Relaxed surfaces of Fe7Pt (Im-3m)

Miller indices refer to the conventional cell with roughly a = 5.8 Å. A slab's termination, or an adsorbate's site, needn't be the most stable one. Unless it was free, the lattice is the bulk crystal's, which may come from another functional.

A (110) slab (21 Fe and 3 Pt atoms, net moment 58.7 μB), relaxed in RPBE with the first 12 atoms held:
24
Lattice="5.1058 0 0 -1.7019 4.8138 0 0 0 24.6422" pbc="T T F"
Fe 0 0 5.937
Fe 2.553 0 5.88
Fe -0.851 2.407 5.88
Pt 1.702 2.407 5.868
Fe 0.855 1.209 7.926
Fe 3.415 1.196 7.942
Fe -0.011 3.618 7.942
Fe 2.549 3.604 7.926
Pt 0 0 10.029
Fe 2.553 0 10.029
Fe -0.851 2.407 10.029
Fe 1.702 2.407 10.029
Fe 0.856 1.21 12.109
Fe 3.404 1.203 12.098
Fe 0 3.61 12.098
Fe 2.548 3.604 12.109
Fe 0 0 14.184
Fe 2.553 0 14.173
Fe -0.851 2.407 14.173
Pt 1.702 2.407 14.223
Fe 3.39 1.213 16.181
Fe 0.014 3.601 16.181
Fe 0.791 1.119 16.279
Fe 2.613 3.695 16.279

A (110) slab with O added as an adsorbate (63 Fe, 1 O and 9 Pt atoms, net moment 176.3 μB), relaxed in RPBE with the first 36 atoms held:
73
Lattice="-6.8078 4.8138 0 -1.7019 -9.6277 0 0 0 24.6422" pbc="T T F"
Fe -2.553 -7.221 5.88
Fe -5.957 -4.814 5.88
Fe -3.404 -4.814 5.937
Fe -0.851 -4.814 5.88
Pt -6.808 -2.407 5.868
Fe -4.255 -2.407 5.88
Pt -1.702 -2.407 5.868
Fe -5.106 0 5.937
Fe -2.553 0 5.88
Fe 0 0 5.937
Fe -5.957 2.407 5.88
Pt -3.404 2.407 5.868
Fe -4.259 -6.023 7.926
Fe -1.713 -6.01 7.942
Fe -7.655 -3.604 7.926
Fe -5.095 -3.618 7.942
Fe -2.549 -3.604 7.926
Fe -5.961 -1.209 7.926
Fe -3.415 -1.196 7.942
Fe -0.855 -1.209 7.926
Fe -6.797 1.196 7.942
Fe -4.251 1.209 7.926
Fe -1.691 1.196 7.942
Fe -5.117 3.618 7.942
Fe -2.553 -7.221 10.029
Fe -5.957 -4.814 10.029
Pt -3.404 -4.814 10.029
Fe -0.851 -4.814 10.029
Fe -6.808 -2.407 10.029
Fe -4.255 -2.407 10.029
Fe -1.702 -2.407 10.029
Pt -5.106 0 10.029
Fe -2.553 0 10.029
Pt 0 0 10.029
Fe -5.957 2.407 10.029
Fe -3.404 2.407 10.029
Fe -6.81 -6.014 12.098
Fe -4.262 -6.022 12.111
Fe -1.703 -6.016 12.101
Fe -7.656 -3.603 12.11
Fe -5.107 -3.609 12.103
Fe -2.551 -3.602 12.111
Fe -5.963 -1.209 12.11
Fe -3.408 -1.202 12.098
Fe -0.862 -1.211 12.111
Fe -6.809 1.204 12.093
Fe -4.251 1.217 12.111
Fe -1.703 1.204 12.093
Pt -5.099 -7.209 14.231
Fe -2.556 -7.223 14.168
Fe -5.962 -4.805 14.178
Fe -3.405 -4.813 14.19
Fe -0.85 -4.81 14.168
Pt -6.806 -2.408 14.227
Fe -4.264 -2.405 14.178
Pt -1.711 -2.417 14.231
Fe -5.109 0.01 14.183
Fe -2.559 0.006 14.16
Fe -0.01 0 14.183
Fe -5.964 2.411 14.16
Fe -1.669 -6.041 16.144
Fe -3.404 -1.175 16.145
Fe -5.132 3.601 16.145
Fe -6.832 1.241 16.188
Fe -1.745 1.214 16.188
Fe -4.234 -5.951 16.333
Fe -7.754 -3.684 16.279
Fe -2.609 -3.652 16.333
Fe -5.208 -3.538 16.255
Fe -5.919 -1.089 16.279
Fe -0.819 -1.125 16.279
Fe -4.318 1.147 16.279
O -3.957 -4.422 17.413

A (110) slab with O added as an adsorbate (63 Fe, 1 O and 9 Pt atoms, net moment 176.5 μB), relaxed in RPBE with the first 36 atoms held:
73
Lattice="-6.8078 4.8138 0 -1.7019 -9.6277 0 0 0 24.6422" pbc="T T F"
Fe -2.553 -7.221 5.88
Fe -5.957 -4.814 5.88
Fe -3.404 -4.814 5.937
Fe -0.851 -4.814 5.88
Pt -6.808 -2.407 5.868
Fe -4.255 -2.407 5.88
Pt -1.702 -2.407 5.868
Fe -5.106 0 5.937
Fe -2.553 0 5.88
Fe 0 0 5.937
Fe -5.957 2.407 5.88
Pt -3.404 2.407 5.868
Fe -4.259 -6.023 7.926
Fe -1.713 -6.01 7.942
Fe -7.655 -3.604 7.926
Fe -5.095 -3.618 7.942
Fe -2.549 -3.604 7.926
Fe -5.961 -1.209 7.926
Fe -3.415 -1.196 7.942
Fe -0.855 -1.209 7.926
Fe -6.797 1.196 7.942
Fe -4.251 1.209 7.926
Fe -1.691 1.196 7.942
Fe -5.117 3.618 7.942
Fe -2.553 -7.221 10.029
Fe -5.957 -4.814 10.029
Pt -3.404 -4.814 10.029
Fe -0.851 -4.814 10.029
Fe -6.808 -2.407 10.029
Fe -4.255 -2.407 10.029
Fe -1.702 -2.407 10.029
Pt -5.106 0 10.029
Fe -2.553 0 10.029
Pt 0 0 10.029
Fe -5.957 2.407 10.029
Fe -3.404 2.407 10.029
Fe -3.403 -8.422 12.102
Fe -6.804 -6.016 12.098
Fe -4.257 -6.022 12.111
Fe -1.702 -6.017 12.103
Fe -7.659 -3.612 12.107
Fe -5.104 -3.611 12.104
Fe -2.549 -3.607 12.111
Fe -5.956 -1.203 12.107
Fe -3.404 -1.208 12.098
Fe -0.854 -1.209 12.111
Fe -6.81 1.202 12.102
Fe -4.251 1.208 12.111
Pt -5.104 -7.219 14.22
Fe -2.546 -7.217 14.186
Fe -8.506 -4.809 14.193
Fe -5.958 -4.815 14.18
Fe -3.395 -4.82 14.2
Fe -0.852 -4.822 14.186
Pt -6.805 -2.409 14.196
Fe -4.254 -2.405 14.18
Pt -1.703 -2.409 14.22
Fe -5.109 -0.005 14.193
Fe -2.554 -0.003 14.164
Fe -5.955 2.409 14.164
Fe -5.1 -3.614 16.182
Fe -3.389 -1.196 16.186
Fe -6.821 1.234 16.162
Fe -1.735 1.206 16.162
Fe -5.108 3.594 16.186
Fe -1.715 -6.008 16.28
Fe -4.219 -5.934 16.283
Fe -7.739 -3.688 16.345
Fe -2.619 -3.672 16.283
Fe -5.911 -1.102 16.345
Fe -0.794 -1.116 16.265
Fe -4.319 1.121 16.265
O -7.174 -2.148 17.337

A (110) slab with O added as an adsorbate (63 Fe, 1 O and 9 Pt atoms, net moment 176.4 μB), relaxed in RPBE with the first 36 atoms held:
73
Lattice="-6.8078 4.8138 0 -1.7019 -9.6277 0 0 0 24.6422" pbc="T T F"
Fe -2.553 -7.221 5.88
Fe -5.957 -4.814 5.88
Fe -3.404 -4.814 5.937
Fe -0.851 -4.814 5.88
Pt -6.808 -2.407 5.868
Fe -4.255 -2.407 5.88
Pt -1.702 -2.407 5.868
Fe -5.106 0 5.937
Fe -2.553 0 5.88
Fe 0 0 5.937
Fe -5.957 2.407 5.88
Pt -3.404 2.407 5.868
Fe -4.259 -6.023 7.926
Fe -1.713 -6.01 7.942
Fe -7.655 -3.604 7.926
Fe -5.095 -3.618 7.942
Fe -2.549 -3.604 7.926
Fe -5.961 -1.209 7.926
Fe -3.415 -1.196 7.942
Fe -0.855 -1.209 7.926
Fe -6.797 1.196 7.942
Fe -4.251 1.209 7.926
Fe -1.691 1.196 7.942
Fe -5.117 3.618 7.942
Fe -2.553 -7.221 10.029
Fe -5.957 -4.814 10.029
Pt -3.404 -4.814 10.029
Fe -0.851 -4.814 10.029
Fe -6.808 -2.407 10.029
Fe -4.255 -2.407 10.029
Fe -1.702 -2.407 10.029
Pt -5.106 0 10.029
Fe -2.553 0 10.029
Pt 0 0 10.029
Fe -5.957 2.407 10.029
Fe -3.404 2.407 10.029
Fe -3.403 -8.42 12.102
Fe -6.804 -6.015 12.102
Fe -4.257 -6.02 12.112
Fe -1.704 -6.016 12.108
Fe -7.66 -3.613 12.101
Fe -5.104 -3.612 12.108
Fe -2.551 -3.607 12.112
Fe -5.955 -1.201 12.101
Fe -3.405 -1.208 12.102
Fe -0.858 -1.213 12.109
Fe -6.812 1.201 12.102
Fe -4.248 1.213 12.109
Pt -5.1 -7.212 14.224
Fe -2.545 -7.221 14.194
Fe -5.959 -4.807 14.194
Fe -3.404 -4.814 14.208
Pt -6.808 -2.407 14.179
Fe -4.262 -2.407 14.194
Pt -1.708 -2.415 14.224
Fe -7.656 -0.007 14.194
Fe -5.1 0.008 14.176
Fe -2.553 0 14.163
Fe -0.005 -0.008 14.176
Fe -5.957 2.407 14.163
Fe -3.372 -1.205 16.176
Fe -6.82 1.233 16.176
Fe -1.734 1.205 16.176
Fe -5.094 3.58 16.176
Fe -1.642 -6.059 16.271
Fe -4.187 -5.921 16.285
Fe -7.758 -3.75 16.308
Fe -2.621 -3.706 16.285
Fe -5.165 -3.568 16.271
Fe -5.858 -1.063 16.308
Fe -0.792 -1.12 16.262
Fe -4.314 1.12 16.262
O -6.808 -2.407 17.254

A (110) slab (63 Fe and 9 Pt atoms, net moment 176.4 μB), relaxed in RPBE with the first 36 atoms held:
72
Lattice="-6.8078 4.8138 0 -1.7019 -9.6277 0 0 0 24.6422" pbc="T T F"
Fe -2.553 -7.221 5.88
Fe -5.957 -4.814 5.88
Fe -3.404 -4.814 5.937
Fe -0.851 -4.814 5.88
Pt -6.808 -2.407 5.868
Fe -4.255 -2.407 5.88
Pt -1.702 -2.407 5.868
Fe -5.106 0 5.937
Fe -2.553 0 5.88
Fe 0 0 5.937
Fe -5.957 2.407 5.88
Pt -3.404 2.407 5.868
Fe -4.259 -6.023 7.926
Fe -1.713 -6.01 7.942
Fe -7.655 -3.604 7.926
Fe -5.095 -3.618 7.942
Fe -2.549 -3.604 7.926
Fe -5.961 -1.209 7.926
Fe -3.415 -1.196 7.942
Fe -0.855 -1.209 7.926
Fe -6.797 1.196 7.942
Fe -4.251 1.209 7.926
Fe -1.691 1.196 7.942
Fe -5.117 3.618 7.942
Fe -2.553 -7.221 10.029
Fe -5.957 -4.814 10.029
Pt -3.404 -4.814 10.029
Fe -0.851 -4.814 10.029
Fe -6.808 -2.407 10.029
Fe -4.255 -2.407 10.029
Fe -1.702 -2.407 10.029
Pt -5.106 0 10.029
Fe -2.553 0 10.029
Pt 0 0 10.029
Fe -5.957 2.407 10.029
Fe -3.404 2.407 10.029
Fe -4.263 -6.021 12.11
Fe -1.706 -6.014 12.1
Fe -7.658 -3.601 12.11
Fe -5.109 -3.608 12.099
Fe -2.552 -3.602 12.11
Fe -5.965 -1.208 12.11
Fe -3.408 -1.201 12.099
Fe -0.859 -1.208 12.109
Fe -6.811 1.206 12.098
Fe -4.254 1.213 12.109
Fe -1.705 1.206 12.098
Fe -5.11 3.613 12.099
Pt -5.114 -7.214 14.225
Fe -2.561 -7.216 14.174
Fe -5.965 -4.808 14.174
Fe -3.411 -4.809 14.187
Fe -0.858 -4.808 14.174
Pt -6.816 -2.401 14.225
Fe -4.263 -2.401 14.174
Pt -1.711 -2.402 14.225
Fe -5.113 0.006 14.184
Fe -2.561 0.006 14.172
Fe -0.008 0.005 14.184
Fe -5.965 2.412 14.172
Fe -1.699 -6.019 16.181
Fe -5.131 -3.592 16.185
Fe -3.401 -1.204 16.18
Fe -6.831 1.221 16.183
Fe -1.726 1.219 16.183
Fe -5.105 3.608 16.18
Fe -4.204 -5.924 16.285
Fe -7.732 -3.691 16.281
Fe -2.624 -3.69 16.285
Fe -5.905 -1.108 16.281
Fe -0.801 -1.111 16.281
Fe -4.325 1.125 16.281
